Relaxed structures: Im-3m V(110) on Fm-3m Cs2GeF6(111)

11 cells of V(110) on 2 of Cs2GeF6(111), with [3-3-1] along [10-1]; the film is strained by +2.2% and −4.2% in the plane and +1.9% along its normal. The learned potential PET-MAD placed the film on the substrate, for up to three pairs of terminations. DFT then relaxed up to 6 Å on each side of the interface, with the rest of the substrate held and the rest of the film rigid, and the same atoms of each slab alone.

The interface (Cs16F48Ge8V66), relaxed in r2SCAN+rVV10:
138
Lattice="6.248 0 0 0 10.8219 0 0 0 46.08" pbc="T T F"
Cs 0.001 3.604 7.009
Cs 3.125 9.015 7.009
F 1.285 0.745 7.212
F 4.955 0.741 7.214
F 3.121 3.922 7.212
F 1.831 6.152 7.214
F 4.409 6.156 7.212
F 6.245 9.334 7.212
Ge 6.247 0 8.228
Ge 3.123 5.411 8.228
F 6.242 1.473 9.287
F 1.847 4.672 9.287
F 4.398 4.674 9.286
F 3.118 6.884 9.287
F 1.274 10.085 9.286
F 4.971 10.083 9.287
Cs 3.127 1.805 9.566
Cs 0.003 7.216 9.566
Cs 0 0 12.121
Cs 3.124 5.411 12.121
F 3.124 0.324 12.35
F 1.842 2.544 12.35
F 4.406 2.544 12.35
F 0 5.735 12.35
F 1.282 7.955 12.35
F 4.966 7.955 12.35
Ge 3.124 1.804 13.396
Ge 0 7.215 13.396
F 1.842 1.064 14.443
F 4.406 1.064 14.443
F 3.124 3.284 14.443
F 1.282 6.475 14.443
F 4.966 6.475 14.443
F 0 8.695 14.443
Cs 0 3.607 14.672
Cs 3.124 9.018 14.672
Cs 3.124 1.804 17.223
Cs 0 7.215 17.223
F 0 2.127 17.451
F 1.282 4.347 17.451
F 4.966 4.347 17.451
F 3.124 7.538 17.451
F 1.842 9.758 17.451
F 4.406 9.758 17.451
Ge 0 3.607 18.498
Ge 3.124 9.018 18.498
F 1.282 2.867 19.544
F 4.966 2.867 19.544
F 0 5.087 19.544
F 1.842 8.278 19.544
F 4.406 8.278 19.544
F 3.124 10.498 19.544
Cs 0 0 19.773
Cs 3.124 5.411 19.773
F 0.018 9.363 22.341
F 1.29 0.766 22.388
F 4.985 0.767 22.394
Cs 3.134 8.971 22.364
Cs 0.046 3.625 22.623
Ge 0.017 0.005 23.434
F 2.26 6.399 23.941
F 2.697 3.934 23.968
F 4.64 5.566 24.117
F 1.312 10.048 24.401
F 4.976 10.032 24.399
F 0.013 1.443 24.492
Ge 3.136 5.292 25.058
Cs 3.156 1.347 25.205
Cs 0.056 7.63 25.346
F 1.661 5.023 26.102
F 4.02 4.169 26.187
F 3.519 6.697 26.172
V 1.652 4.905 28.303
V 3.381 6.97 28.33
V 3.95 3.932 28.371
V 0.013 2.936 28.63
V 0.607 0.034 28.655
V 4.564 1.001 28.686
V 2.301 2.005 28.702
V 5.669 5.949 28.726
V 1.175 7.916 28.718
V 5.097 8.918 28.668
V 2.907 9.837 28.665
V 3.655 5.411 30.535
V 2.005 3.488 30.609
V 5.944 4.449 30.61
V 1.441 6.397 30.598
V 2.582 0.517 30.717
V 0.313 1.517 30.679
V 4.272 2.504 30.66
V 5.389 7.383 30.654
V 3.137 8.383 30.673
V 0.879 9.362 30.701
V 4.859 10.364 30.712
V 1.725 4.95 32.74
V 0.593 0.024 32.815
V 4.563 1.018 32.82
V 2.287 2.006 32.805
V 0 3.007 32.782
V 3.969 3.962 32.781
V 5.681 5.904 32.797
V 3.407 6.887 32.751
V 1.161 7.869 32.82
V 5.124 8.843 32.797
V 2.861 9.859 32.824
V 2.569 0.507 34.956
V 0.297 1.491 34.956
V 4.273 2.475 34.956
V 2.001 3.459 34.956
V 5.977 4.442 34.956
V 3.705 5.426 34.956
V 1.433 6.41 34.956
V 5.409 7.394 34.956
V 3.137 8.378 34.956
V 0.865 9.361 34.956
V 4.841 10.345 34.956
V 0.584 0.011 37.117
V 4.56 0.995 37.117
V 2.288 1.978 37.117
V 0.016 2.962 37.117
V 3.992 3.946 37.117
V 1.72 4.93 37.117
V 5.696 5.914 37.117
V 3.424 6.898 37.117
V 1.152 7.881 37.117
V 5.128 8.865 37.117
V 2.856 9.849 37.117
V 2.572 0.5 39.122
V 0.3 1.484 39.122
V 4.276 2.468 39.122
V 2.004 3.452 39.122
V 5.98 4.435 39.122
V 3.708 5.419 39.122
V 1.436 6.403 39.122
V 5.412 7.387 39.122
V 3.14 8.371 39.122
V 0.868 9.354 39.122
V 4.844 10.338 39.122

The strained slab of Im-3m V(110) alone (V66), relaxed in r2SCAN+rVV10:
66
Lattice="6.248 0 0 0 10.8219 0 0 0 24" pbc="T T F"
V 0.582 0.028 6.757
V 4.558 1.012 6.757
V 2.287 1.996 6.757
V 0.014 2.98 6.757
V 3.99 3.964 6.757
V 1.718 4.947 6.757
V 5.694 5.931 6.757
V 3.422 6.915 6.757
V 1.15 7.899 6.757
V 5.127 8.883 6.757
V 2.854 9.866 6.757
V 2.57 0.521 8.776
V 0.298 1.505 8.776
V 4.274 2.489 8.776
V 2.002 3.473 8.776
V 5.978 4.456 8.776
V 3.706 5.44 8.776
V 1.434 6.424 8.776
V 5.41 7.408 8.776
V 3.138 8.392 8.776
V 0.866 9.375 8.776
V 4.842 10.359 8.776
V 0.581 0.03 10.923
V 4.557 1.014 10.923
V 2.285 1.998 10.923
V 0.013 2.981 10.923
V 3.989 3.965 10.923
V 1.717 4.949 10.923
V 5.693 5.933 10.923
V 3.421 6.917 10.923
V 1.149 7.9 10.923
V 5.125 8.884 10.923
V 2.853 9.868 10.923
V 2.569 0.521 13.062
V 0.297 1.505 13.062
V 4.273 2.489 13.062
V 2.001 3.473 13.062
V 5.978 4.457 13.062
V 3.705 5.44 13.062
V 1.433 6.424 13.062
V 5.409 7.408 13.062
V 3.137 8.392 13.062
V 0.865 9.376 13.062
V 4.841 10.359 13.062
V 0.584 0.025 15.223
V 4.56 1.009 15.223
V 2.288 1.993 15.223
V 0.016 2.976 15.223
V 3.992 3.96 15.223
V 1.72 4.944 15.223
V 5.696 5.928 15.223
V 3.424 6.912 15.223
V 1.152 7.896 15.223
V 5.128 8.879 15.223
V 2.856 9.863 15.223
V 2.573 0.514 17.228
V 0.301 1.498 17.228
V 4.277 2.482 17.228
V 2.005 3.466 17.228
V 5.981 4.449 17.228
V 3.709 5.433 17.228
V 1.437 6.417 17.228
V 5.413 7.401 17.228
V 3.141 8.385 17.228
V 0.869 9.369 17.228
V 4.845 10.352 17.228
